Relaxed structures: amorphous SiO2/HfO2 with an oxide layer of 75% Mo and 25% Lu

Each slab has the added oxide between SiO2 below and HfO2 above. Learned potentials melted, quenched and relaxed it. DFT then relaxed only its middle, for up to 12 steps.

A slab (Hf24Lu2Mo6O117Si24), relaxed in r2SCAN:
173
Lattice="10.5 0 0 0 10.5 0 0 0 30" pbc="T T F"
O 4.976 3.59 5.102
O 7.311 4.863 5.153
O 5.118 6.359 5.162
O 6.064 8.851 5.214
O 5.819 0.955 5.303
O 8.28 0.032 5.435
O 8.697 2.614 5.408
O 0.345 1.408 5.481
O 3.318 1.573 5.58
Si 5.746 4.946 5.618
O 3.46 8.271 5.817
Si 6.719 10.214 5.839
Si 4.845 2.131 5.854
O 9.864 5.05 5.911
Si 5.002 7.804 5.892
Si 9.296 1.217 5.984
Si 8.514 4.124 5.966
Si 1.825 1.175 6.158
O 1.703 10.051 6.164
O 1.164 7.209 6.369
Si 2.095 8.552 6.644
Si 0.31 5.913 6.943
O 5.679 4.941 7.251
O 1.847 2.175 7.446
O 5.481 2.404 7.364
O 7.958 3.794 7.462
O 5.318 7.782 7.492
O 6.62 9.999 7.476
O 9.252 0.925 7.614
O 1.253 4.799 7.675
Si 6.4 3.652 7.935
O 9.771 6.56 7.968
O 2.117 8.838 8.242
Si 1.799 3.466 8.425
Si 5.643 9.071 8.425
O 8.858 8.914 8.643
O 4.357 10.012 8.743
Si 8.883 0.017 8.936
O 3.255 3.843 9.115
Si 9.525 7.537 9.199
Si 2.882 9.677 9.396
O 6.434 3.879 9.518
O 0.933 2.903 9.688
O 2.221 0.584 9.787
O 6.14 8.439 9.785
O 7.566 0.297 9.935
O 10.08 0.223 10.006
O 8.351 6.816 10.028
O 0.338 7.739 10.094
Si 1.678 1.827 10.674
Si 7.073 7.501 10.703
O 2.702 8.737 10.723
Si 3.374 3.943 10.765
Si 6.313 4.603 10.965
O 6.205 6.232 11.14
O 2.25 5.023 11.178
Si 1.266 8.228 11.338
O 2.971 2.494 11.357
O 4.817 4.201 11.421
Si 7.483 10.286 11.499
Si 10.223 0.241 11.632
O 7.623 8.662 11.717
O 7.6 4.101 11.805
O 0.691 1.486 11.909
O 10.101 5.218 11.874
O 0.465 9.404 12.111
O 6.109 0.211 12.29
O 8.756 0.405 12.293
Si 1.166 5.469 12.299
O 1.441 7.065 12.417
Si 8.776 4.754 12.743
O 8.104 5.992 13.54
O 3.567 9.947 13.488
O 1.457 4.721 13.687
Mo 5.223 9.864 13.72
O 9.348 3.673 13.812
O 5.721 8.194 13.76
Lu 7.139 6.979 14.999
Hf 0.258 4.094 15.091
O 6.597 2.879 15.151
O 10.424 6.134 15.305
O 5.658 10.392 15.404
O 1.737 2.749 15.476
O 5.369 5.955 15.577
O 8.066 9.131 15.724
O 8.913 3.385 16.439
O 3.089 6.972 16.623
Mo 7.236 2.975 16.702
O 3.936 1.479 16.846
O 8.355 6.615 16.837
Mo 6.872 9.707 16.816
O 3.423 4.27 16.937
Mo 2.5 2.342 17.045
Mo 4.263 5.822 16.958
Mo 10.101 6.429 17.031
O 5.902 8.229 17.088
O 6.929 1.111 17.222
O 0.5 4.748 17.308
O 1.283 1.091 17.446
O 6.289 4.372 17.399
O 0.422 7.924 17.434
O 7.466 9.55 18.599
O 2.28 2.945 18.897
O 4.726 6.21 18.857
O 7.526 2.877 19.071
O 9.958 6.196 19.128
O 2.012 6.294 19.245
O 2.144 9.695 19.22
O 10.277 2.719 19.324
O 4.922 2.846 19.289
O 7.223 6.253 19.309
O 4.96 9.72 19.26
O 10.135 9.801 19.272
Lu 6.127 1.082 19.41
Hf 6.13 7.985 19.413
Hf 0.895 0.918 19.46
Hf 0.877 4.528 19.462
Hf 6.258 4.45 19.536
Hf 0.972 8.078 19.538
Hf 8.821 2.734 20.703
Hf 3.563 2.787 20.729
Hf 3.453 6.247 20.718
Hf 8.697 6.265 20.742
Hf 3.549 9.793 20.701
O 7.698 0.943 20.799
O 2.397 1.097 20.81
O 7.611 8.158 20.824
Hf 8.822 9.789 20.76
O 2.362 4.46 20.926
O 7.663 4.464 21.029
O 2.424 8.016 21.036
O 4.912 4.63 21.145
O 10.163 4.581 21.143
O 4.944 7.85 21.07
O 4.867 1.025 21.212
O 10.185 0.993 21.218
O 10.161 7.962 21.153
O 3.77 2.765 22.844
O 9.021 2.76 22.843
O 3.772 6.257 22.838
O 9.02 6.262 22.839
O 3.77 9.774 22.836
O 9.018 9.773 22.835
O 1.045 2.763 23.042
O 6.296 2.759 23.032
O 1.042 6.26 23.036
O 6.294 6.255 23.039
O 1.043 9.764 23.032
O 6.292 9.759 23.036
Hf 5.177 1.01 23.325
Hf 10.427 1.013 23.327
Hf 5.177 4.506 23.33
Hf 10.429 4.509 23.33
Hf 5.183 8.008 23.326
Hf 10.43 8.012 23.323
Hf 2.514 2.761 24.43
Hf 7.76 2.757 24.425
Hf 2.515 6.26 24.421
Hf 7.765 6.256 24.424
Hf 2.514 9.764 24.42
Hf 7.765 9.761 24.421
O 3.803 1.013 24.798
O 9.052 1.009 24.8
O 3.805 4.511 24.802
O 9.053 4.511 24.798
O 1.368 8.012 24.844
O 3.807 8.013 24.791
O 9.057 8.014 24.792
O 1.361 1.01 24.854
O 6.61 1.01 24.85
O 1.364 4.514 24.856
O 6.613 4.505 24.855
O 6.618 8.008 24.851

A slab (Hf24Lu2Mo6O117Si24), relaxed in r2SCAN:
173
Lattice="10.5 0 0 0 10.5 0 0 0 31" pbc="T T F"
O 4.485 0.013 5.077
O 4.401 7.62 5.14
O 4.502 2.638 5.623
O 2.312 8.982 5.717
Si 3.951 9.093 5.676
O 3.802 5.15 5.819
Si 5.057 1.201 6.074
O 6.688 1.162 6.239
Si 4.222 6.594 6.42
O 2.048 3.235 6.451
Si 3.596 3.694 6.468
O 0.42 6.954 6.854
Si 1.615 8.083 6.926
O 8.996 0.065 7.126
O 10.227 4.294 7.077
O 4.698 9.013 7.14
O 5.656 6.439 7.163
O 2.917 7.122 7.335
O 8.428 6.353 7.352
Si 7.608 0.792 7.555
O 4.47 0.941 7.591
Si 0.862 3.185 7.552
Si 9.959 5.845 7.593
O 0.477 1.61 7.734
O 0.916 9.347 7.727
Si 10.395 0.1 7.988
O 4.059 3.789 8.015
Si 6.963 6.134 8.055
O 6.933 4.547 8.345
Si 5.059 10.08 8.287
O 8.03 2.126 8.426
O 6.671 10.283 8.454
O 1.39 3.783 8.978
O 10.269 5.898 9.167
Si 7.294 3.262 9.302
O 6.93 7.028 9.42
Si 4.336 3.204 9.515
O 9.942 10.425 9.542
O 4.142 9.936 9.608
O 5.857 2.672 9.726
Si 0.89 5.017 9.925
O 3.383 1.981 9.973
O 2.114 6.001 10.273
O 4.229 4.489 10.487
Si 3.308 0.478 10.58
O 8.28 3.51 10.589
O 1.74 0.061 10.705
Si 0.149 0.248 10.959
O 4.473 7.053 11.016
Si 3.473 5.753 11.117
Mo 6.241 7.613 11.052
O 6.334 9.277 11.148
O 0.171 4.41 11.217
O 10.293 1.792 11.326
Si 9.602 3.245 11.523
O 3.975 0.369 12.031
O 10.032 9.807 12.138
O 7.118 7.05 12.416
O 3.098 5.562 12.637
O 9.383 3.268 13.129
O 4.71 3.078 13.29
O 1.673 3.351 13.334
Si 3.452 0.041 13.525
O 1.947 0.577 13.722
O 3.531 8.907 13.728
Si 9.774 9.491 13.723
Si 2.266 4.774 13.776
O 5.749 5.616 14.098
O 0.96 5.714 14.098
O 0.337 8.328 14.142
Hf 0.699 1.986 14.337
O 8.35 8.972 14.325
O 7.274 3.272 14.516
Mo 5.515 3.923 14.529
Si 8.745 3.958 14.516
O 9.799 0.408 14.571
O 4.495 0.656 14.624
O 8.618 5.533 14.6
Lu 7.21 7.068 14.836
O 3.257 4.604 15.023
Si 0.873 7.055 14.97
Si 3.548 8.35 15.262
O 2.363 7.309 15.523
O 9.811 3.262 15.558
O 5.038 7.829 15.648
O 6.602 0.533 16.117
O 1.494 2.167 16.158
O 5.216 3.529 16.244
O 3.259 9.636 16.215
O 10.434 6.713 16.3
Hf 8.376 10.116 16.264
Mo 4.824 0.233 16.463
O 7.434 8.412 16.666
Lu 3.167 3.504 16.811
O 10.392 9.622 16.831
O 6.459 6.091 16.904
O 4.142 1.562 17.322
O 8.855 1.482 17.404
Hf 0.009 2.587 17.484
O 1.496 4.897 17.637
Mo 5.777 7.535 17.605
O 5.266 9.479 17.72
Mo 0.135 6.129 18.046
O 1.182 7.886 18.206
O 9.761 4.219 18.396
O 4.274 7.035 18.362
O 8.679 9.751 18.538
O 8.967 6.402 18.599
Mo 0.18 9.494 18.582
O 3.895 4.218 18.715
O 1.736 2.708 18.908
O 7.07 2.862 18.918
O 0.105 0.888 19.071
Hf 8.299 1.255 19.447
O 6.634 7.572 19.376
O 1.96 9.824 19.427
Hf 5.238 3.071 19.638
O 4.138 1.253 19.735
Hf 8.142 4.636 19.738
O 6.713 0.046 19.823
Hf 2.207 4.53 19.766
O 0.972 6.174 19.781
O 10.122 8.549 20.058
Hf 2.122 1.171 20.186
Hf 2.301 7.89 20.226
O 6.122 4.993 20.268
Hf 7.991 8.848 20.329
O 4.173 8.643 20.518
O 8.89 2.853 20.694
O 3.329 6.1 20.804
Hf 5.235 6.855 20.847
Hf 5.138 0.017 21.096
O 8.809 0.027 21.206
O 8.816 5.643 21.204
O 5.851 2.223 21.329
O 0.872 4.033 21.331
O 3.423 3.418 21.397
O 6.304 8.741 21.737
O 0.827 1.287 21.759
O 3.268 0.52 21.945
O 1.957 8.271 22.081
O 8.611 8.022 22.166
Hf 10.003 2.772 22.383
Hf 2.18 4.439 22.847
Hf 9.638 6.294 22.939
O 5.433 6.598 22.895
Hf 4.898 2.738 22.983
Hf 9.523 9.765 23.006
O 5.718 0.685 23.113
O 1.173 6.056 23.257
Hf 2.077 0.964 23.492
O 9.266 4.389 23.539
O 9.225 1.221 23.635
Hf 6.939 8.008 23.574
O 1.324 2.893 23.665
O 6.746 3.096 23.83
O 3.958 4.516 23.767
O 0.791 10.019 23.796
O 10.205 7.93 24.044
Hf 1.796 8.088 24.047
O 7.881 9.687 24.191
O 3.793 1.707 24.316
O 8.002 6.429 24.28
O 2.913 9.821 24.748
Hf 4.832 10.272 24.73
Hf 7.515 1.345 24.75
Hf 4.6 6.23 24.789
O 5.398 8.3 24.9
Hf 7.639 4.472 24.965
O 2.846 6.961 25.292
O 5.985 5.231 25.764
O 6.072 0.653 25.92
O 8.237 2.817 25.869

A slab (Hf24Lu2Mo6O117Si24), relaxed in r2SCAN:
173
Lattice="10.5 0 0 0 10.5 0 0 0 31" pbc="T T F"
O 0.985 2.749 5.466
O 1.237 5.369 5.593
O 4.037 5.784 5.664
O 2.121 0.061 5.84
O 10.129 0.573 5.841
O 2.299 7.861 5.818
O 9.185 4.072 6.048
Si 2.515 6.272 6.141
O 8.583 8.67 6.145
Si 1.067 1.28 6.175
O 7.373 2.01 6.228
Si 0.334 4.105 6.163
O 6.572 4.59 6.151
O 6.233 7.219 6.212
Si 5.492 5.781 6.478
Si 7.741 3.559 6.679
Si 1.964 9.177 6.715
O 6.373 9.893 6.685
Si 7.108 8.425 6.844
Si 9.562 9.841 6.753
Si 7.122 0.737 7.243
O 0.416 9.106 7.265
O 1.441 1.63 7.744
O 8.574 0.166 7.77
O 0.587 4.054 7.764
O 2.531 6.176 7.758
O 5.068 5.57 8.038
O 2.905 9.26 8.041
O 7.752 3.458 8.335
O 3.155 3.699 8.308
O 7.347 8.009 8.404
O 6.284 1.317 8.499
Si 1.657 3.068 8.48
Si 3.575 5.255 8.592
Si 2.49 9.215 9.684
Si 8.052 3.362 9.936
Si 7.553 8.546 9.925
O 1.377 2.88 9.999
O 1.163 8.319 9.959
O 9.127 8.788 10.044
Si 6.617 0.983 10.062
O 3.309 5.551 10.122
O 6.659 9.877 10.168
O 8.026 1.78 10.313
O 2.204 0.201 10.402
O 9.486 3.914 10.595
O 6.704 4.04 10.585
O 3.638 8.479 10.616
O 5.517 1.719 11.022
Si 10.406 8.521 10.991
O 7.151 7.449 11.072
Si 0.44 3.413 11.178
Si 5.698 3.232 11.619
Si 3.044 5.017 11.612
Si 1.267 0.586 11.707
O 0.174 9.923 11.78
O 4.209 3.893 11.873
O 1.489 4.487 11.88
O 0.344 1.992 11.979
O 10.185 7.361 12.062
Si 3.695 7.942 12.164
O 7.94 0.026 12.381
O 3.216 6.403 12.44
Si 6.606 7.277 12.579
O 5.223 8.104 12.71
O 6.274 5.737 12.948
O 6.594 3.194 12.98
O 2.036 0.763 13.122
O 2.862 8.878 13.182
Si 7.1 4.545 13.745
O 8.62 5.027 13.834
O 7.523 7.829 13.844
Mo 8.344 0.388 13.989
O 4.5 0.953 14.033
Lu 9.617 6.863 13.968
O 8.966 2.038 14.217
Mo 3.358 10.277 14.42
O 9.869 10.078 14.493
Lu 0.58 1.493 14.614
O 1.53 3.412 14.914
O 1.008 6.235 14.908
O 6.966 10.409 15.052
O 6.418 4.33 15.232
O 3.85 5.201 15.281
O 4.416 9.092 15.392
Hf 6.291 8.521 15.526
O 2.214 0.376 15.637
Mo 2.02 4.957 15.586
Si 5.323 5.214 15.994
O 9.389 7.682 16.148
O 5.843 6.691 16.203
O 10.286 1.819 16.801
O 1.753 4.875 17.247
O 6.778 9.071 17.335
O 5.029 4.424 17.445
O 7.668 1.009 17.849
Mo 9.749 8.169 17.775
O 9.892 9.928 18.035
Mo 9.353 1.379 18.194
O 4.954 1.547 18.26
O 0.773 7.511 18.457
Hf 6.009 10.124 18.741
Mo 4.947 3.223 18.809
O 8.5 7.506 18.803
O 9.084 2.968 19.054
O 4.502 8.975 19.223
O 3.517 3.488 19.706
O 6.322 3.622 19.938
O 9.437 0.863 20.226
O 6.907 9.1 20.259
O 6.423 0.996 20.427
O 2.96 6.196 20.415
O 9.878 6.121 20.529
Hf 1.143 7.267 20.543
O 6.304 6.537 20.613
Hf 7.927 2.3 20.651
Hf 4.48 7.639 20.689
Hf 8.222 7.605 20.907
O 10.18 8.662 20.932
O 2.503 8.694 21.055
O 1.175 3.865 21.852
O 8.165 3.873 21.852
Hf 2.966 4.843 21.991
Hf 6.291 5.034 21.984
Hf 6.441 10.218 22.017
Hf 9.805 10.331 21.951
O 4.682 3.89 22.084
Hf 10.011 4.899 22.061
O 4.796 9.01 22.135
Hf 3.074 10.298 22.129
O 1.195 0.589 22.362
O 8.149 1.16 22.436
O 8.149 9.072 22.372
O 4.621 0.993 22.481
O 8.137 6.321 22.51
O 1.134 6.378 22.463
O 4.571 6.358 22.501
O 2.891 5.142 24.126
O 6.401 5.147 24.122
O 9.898 5.146 24.129
O 2.893 10.39 24.125
O 6.402 10.394 24.122
O 9.903 10.393 24.118
O 2.896 2.414 24.324
O 6.399 2.418 24.315
O 9.897 2.421 24.316
O 2.906 7.667 24.321
O 6.405 7.67 24.313
O 9.909 7.668 24.321
Hf 1.145 1.3 24.608
Hf 4.649 1.303 24.61
Hf 8.15 1.302 24.603
Hf 1.155 6.551 24.615
Hf 4.655 6.553 24.608
Hf 8.155 6.553 24.609
Hf 2.897 3.885 25.71
Hf 6.4 3.887 25.704
Hf 9.897 3.886 25.709
Hf 2.906 9.136 25.71
Hf 6.408 9.136 25.705
Hf 9.908 9.139 25.705
O 1.143 2.734 26.136
O 4.651 2.738 26.135
O 8.147 2.736 26.132
O 1.149 5.175 26.087
O 4.647 5.177 26.076
O 8.146 5.179 26.082
O 1.16 7.983 26.142
O 4.661 7.986 26.136
O 8.155 7.986 26.134
O 1.149 10.425 26.079
O 4.652 10.427 26.078
O 8.159 10.427 26.073

A slab (Hf24Lu2Mo6O117Si24), relaxed in r2SCAN:
173
Lattice="10.5 0 0 0 10.5 0 0 0 30" pbc="T T F"
O 5.09 1.649 5.076
O 2.459 2.173 5.091
O 3.092 10.142 5.059
O 7.808 2.2 5.341
O 2.63 7.328 5.365
Si 3.602 1.123 5.561
O 6.095 4.151 5.603
O 10.441 2.784 5.656
O 2.141 4.635 5.749
O 9.418 0.23 5.819
Si 6.279 2.517 5.793
O 0.182 6.115 5.811
Si 3.26 8.761 5.909
Si 1.507 3.139 5.988
Si 9.194 1.832 6.117
Si 1.749 6.162 6.141
O 4.846 8.746 6.132
O 8.343 5.433 6.248
O 9.32 8.074 6.376
O 6.265 6.781 6.548
Si 6.777 5.261 6.593
Si 9.443 6.507 6.747
O 7.219 9.412 6.671
Si 8.832 9.543 6.772
Si 6.088 8.315 7.038
O 3.617 1.126 7.192
O 6.202 2.205 7.392
O 2.619 8.9 7.386
O 1.699 2.822 7.583
O 8.988 1.961 7.742
O 1.749 6.509 7.749
O 6.53 4.688 8.093
Si 3.077 2.262 8.219
O 4.138 3.494 8.319
O 9.324 9.931 8.271
O 9.465 6.393 8.379
Si 5.746 3.326 8.47
Si 2.61 7.685 8.461
O 5.972 8.357 8.671
O 3.969 6.852 8.775
Si 9.01 0.864 8.921
Si 5.207 7.313 9.689
O 1.956 8.284 9.743
O 7.69 0.439 9.791
O 2.799 1.754 9.771
O 10.243 1.175 9.889
O 6.324 3.364 10.007
Si 9.127 6.791 9.965
O 5.956 6.043 10.291
O 8.334 8.246 10.284
O 8.356 5.45 10.482
Si 6.875 4.773 10.751
O 10.483 7.037 10.845
Si 7.987 9.753 10.891
O 4.55 8.08 10.96
Si 1.163 8.11 11.114
Si 0.047 0.511 11.34
Si 2.516 2.088 11.358
O 0.853 9.636 11.452
O 2.747 3.666 11.629
O 1.016 1.672 11.925
O 6.684 9.611 11.851
O 9.095 10.473 11.874
Si 3.784 7.427 12.245
O 6.804 4.338 12.284
O 4.085 5.859 12.307
O 2.191 7.619 12.252
O 3.465 1.259 12.416
Si 3.37 4.521 12.877
Mo 6.302 8.725 13.422
O 4.562 3.63 13.533
O 7.28 7.366 13.452
O 4.51 8.243 13.47
Si 6.234 3.752 13.697
O 2.193 4.967 13.892
O 6.763 2.301 14.145
Mo 3.115 1.206 14.297
O 2.034 10.435 14.482
O 6.536 4.804 14.849
O 6.687 9.709 14.785
O 2.338 2.632 15.03
O 4.529 0.84 15.28
O 9.289 8.992 15.288
Hf 2.026 4.61 15.813
Lu 6.582 1.22 15.88
O 3.706 8.351 15.94
O 10.353 4.712 16.034
O 3.899 5.406 16.013
Lu 5.882 4.658 16.774
Mo 3.74 7.074 17.025
Mo 9.301 9.059 16.97
O 9.943 7.182 17.091
O 6.934 2.825 17.24
O 1.986 6.333 17.189
O 7.785 10.163 17.235
O 4.256 2.999 17.353
O 1.58 3.336 17.445
O 7.81 5.874 17.362
O 0.23 9.936 17.448
Mo 9.601 5.44 17.453
O 5.455 6.752 17.547
O 2.921 0.646 17.829
Mo 2.871 2.394 18.213
O 8.893 4.115 18.713
O 3.325 7.953 18.735
O 8.489 8.339 18.808
O 0.312 5.385 18.892
O 3.312 4.941 19.149
O 5.935 1.152 19.166
O 8.524 1.27 19.187
O 6.175 4.767 19.192
Hf 7.02 6.738 19.178
Hf 1.688 10.047 19.202
O 0.896 1.326 19.262
Hf 7.237 2.878 19.265
O 0.79 8.202 19.313
O 5.979 8.467 19.264
Hf 7.33 10.087 19.398
Hf 1.977 6.463 19.486
O 3.296 2.474 19.999
O 3.39 10.058 20.406
O 8.582 6.439 20.483
Hf 9.935 1.384 20.639
Hf 9.776 4.634 20.646
Hf 4.652 4.885 20.604
Hf 4.504 8.325 20.646
Hf 4.686 1.174 20.721
Hf 9.789 8.19 20.652
O 8.501 3.081 20.945
O 8.656 9.89 20.87
O 5.871 6.56 20.996
O 3.365 6.656 20.995
O 5.705 3.027 21.065
O 0.57 3.131 21.133
O 0.656 10.027 21.076
O 0.618 6.436 21.151
O 5.893 10.024 21.181
O 4.713 1.287 22.779
O 9.964 1.292 22.767
O 4.709 4.782 22.78
O 9.959 4.788 22.767
O 4.71 8.278 22.78
O 9.961 8.29 22.769
O 1.993 1.287 22.962
O 7.242 1.285 22.972
O 1.989 4.791 22.965
O 7.236 4.782 22.98
O 1.991 8.29 22.965
O 7.239 8.284 22.975
Hf 0.875 3.038 23.246
Hf 0.874 6.539 23.248
Hf 0.876 10.039 23.248
Hf 6.125 3.032 23.267
Hf 6.125 6.533 23.267
Hf 6.128 10.034 23.262
Hf 3.459 1.285 24.359
Hf 8.717 1.286 24.358
Hf 3.458 4.787 24.361
Hf 8.716 4.783 24.359
Hf 3.458 8.286 24.361
Hf 8.715 8.285 24.358
O 4.755 3.033 24.739
O 10.012 3.038 24.724
O 4.755 6.531 24.739
O 10.011 6.537 24.725
O 4.754 10.035 24.73
O 10.01 10.041 24.723
O 2.312 3.038 24.775
O 7.569 3.032 24.792
O 2.312 6.54 24.78
O 7.57 6.537 24.789
O 2.311 10.037 24.783
O 7.569 10.037 24.789

A slab (Hf24Lu2Mo6O117Si24), relaxed in r2SCAN:
173
Lattice="10.5 0 0 0 10.5 0 0 0 30" pbc="T T F"
O 4.387 8.602 5.061
O 2.157 7.042 5.201
O 7.006 9.18 5.226
O 1.742 9.541 5.279
O 4.971 0.527 5.471
O 9.665 8.575 5.488
Si 2.89 8.423 5.636
Si 5.517 9.542 5.777
O 5.868 2.868 5.915
O 2.182 4.626 5.94
O 10.315 5.756 5.88
O 10.125 0.453 6.008
O 7.888 6.806 5.984
O 8.047 4.34 6.085
Si 8.16 8.385 6.059
Si 0.329 9.527 6.098
O 3.144 2.26 6.223
Si 1.388 6 6.178
Si 4.702 1.822 6.382
O 0.4 2.81 6.399
Si 8.85 5.644 6.549
Si 1.938 3.24 6.703
Si 7.188 3.207 6.807
Si 9.874 1.693 6.98
O 8.286 2.009 6.962
O 3.113 8.473 7.253
O 5.635 9.435 7.391
O 0.643 9.047 7.636
O 1.496 6.551 7.709
O 8.072 8.752 7.654
O 4.987 1.571 7.974
O 8.966 5.626 8.172
Si 1.843 8.073 8.177
O 1.97 3.516 8.288
O 6.578 3.609 8.277
O 10.328 1.296 8.465
Si 6.776 9.222 8.517
Si 5.483 2.669 9.055
O 6.089 7.996 9.266
O 4.067 3.213 9.598
O 7.237 10.363 9.607
Si 8.917 6.189 9.706
O 9.509 7.712 9.673
O 2.216 8.101 9.71
Si 2.435 3.209 9.779
Si 0.164 1.047 10.013
O 4.69 5.983 10.109
O 1.472 1.994 10.342
O 7.409 6.095 10.331
O 6.106 2.096 10.448
O 0.45 9.979 10.394
Si 6.031 6.933 10.465
O 4.234 10.47 10.525
O 9.233 1.358 10.776
O 2.42 4.484 10.786
O 9.787 5.424 10.883
Si 10.054 8.682 10.862
Si 8.059 0.244 10.987
Si 3.777 5.262 11.23
Lu 3.588 8.464 11.208
O 8.729 9.373 11.514
Mo 4.951 1.108 11.628
O 5.565 7.747 11.746
O 0.184 7.641 11.94
O 3.715 2.164 12.047
O 3.093 6.443 12.184
O 7.09 0.72 12.265
O 4.823 4.54 12.257
Si 10.174 6.127 12.315
O 2.486 9.288 12.775
O 0.88 5.375 13.106
O 4.956 0.083 13.185
O 8.926 6.201 13.352
Si 2.305 5.98 13.575
Mo 6.626 0.089 14.124
O 5.774 2.848 14.062
Mo 5.15 4.454 14.125
O 6.456 5.726 14.086
O 7.362 9.113 14.065
O 0.056 9.177 14.113
O 3.31 4.893 14.278
Mo 1.71 9.142 14.366
O 2.167 7.246 14.513
Si 8.053 5.86 14.667
O 2.087 0.323 15.017
O 7.534 1.138 15.281
O 8.342 4.46 15.354
O 5.228 10.234 15.55
O 8.088 7.042 15.79
O 1.658 3.661 16.108
O 5.241 4.372 16.066
O 10.083 0.143 16.406
O 1.884 8.793 16.401
Lu 7.193 3.212 16.499
Hf 1.439 0.282 16.923
O 5.72 7.041 16.905
O 7.255 9.315 16.881
Si 7.203 7.702 16.988
Mo 5.062 0.132 17.303
Hf 8.455 0.357 17.345
O 0.621 5.8 17.323
O 3.472 0.944 17.494
O 2.986 5.757 17.489
O 6.339 1.319 17.645
Mo 1.606 4.349 17.631
O 8.764 2.353 17.742
Hf 4.994 5.497 17.808
Hf 1.71 7.566 18.022
O 1.141 2.129 18.097
O 6.631 4.215 18.332
O 7.683 7.43 18.512
O 5.11 9.386 18.485
O 1.31 9.624 18.638
O 3.233 3.728 18.795
O 3.331 7.711 19.043
O 9.194 0.174 19.183
O 0.241 4.193 19.305
Hf 9.872 2.217 19.423
O 0.231 7.385 19.506
Hf 2.52 1.83 19.663
O 5.343 5.731 19.896
O 3.824 0.513 20.123
Hf 6.982 4.2 20.342
O 0.77 1.036 20.417
Hf 7.319 7.515 20.415
Hf 3.78 9.09 20.413
Hf 0.16 9.511 20.382
Hf 0.07 5.724 20.629
O 8.328 5.781 20.63
Hf 3.615 4.713 20.665
O 8.623 3.026 20.777
O 2.008 5.828 20.796
O 5.316 3.368 21.029
O 5.529 8.301 21.026
O 8.898 8.518 21.027
O 2.278 3.154 21.079
O 1.9 8.755 21.109
O 0.149 4.506 22.676
O 3.65 4.507 22.677
O 7.151 4.504 22.677
O 0.157 9.758 22.672
O 3.656 9.752 22.673
O 7.151 9.756 22.675
O 0.15 1.981 22.87
O 3.653 1.979 22.863
O 7.148 1.978 22.868
O 0.147 7.23 22.871
O 3.65 7.228 22.873
O 7.155 7.226 22.865
Hf 1.901 3.096 23.156
Hf 5.399 3.098 23.158
Hf 8.899 3.096 23.158
Hf 1.9 8.344 23.156
Hf 5.403 8.344 23.157
Hf 8.9 8.346 23.156
Hf 0.152 0.509 24.256
Hf 3.653 0.508 24.254
Hf 7.149 0.511 24.259
Hf 0.146 5.758 24.261
Hf 3.647 5.758 24.263
Hf 7.151 5.76 24.26
O 1.898 4.462 24.632
O 5.397 4.466 24.633
O 8.898 4.466 24.632
O 1.905 9.713 24.627
O 5.404 9.716 24.629
O 8.904 9.719 24.624
O 1.904 1.654 24.68
O 5.398 1.659 24.686
O 8.898 1.659 24.685
O 1.894 6.905 24.685
O 5.403 6.907 24.684
O 8.896 6.91 24.691
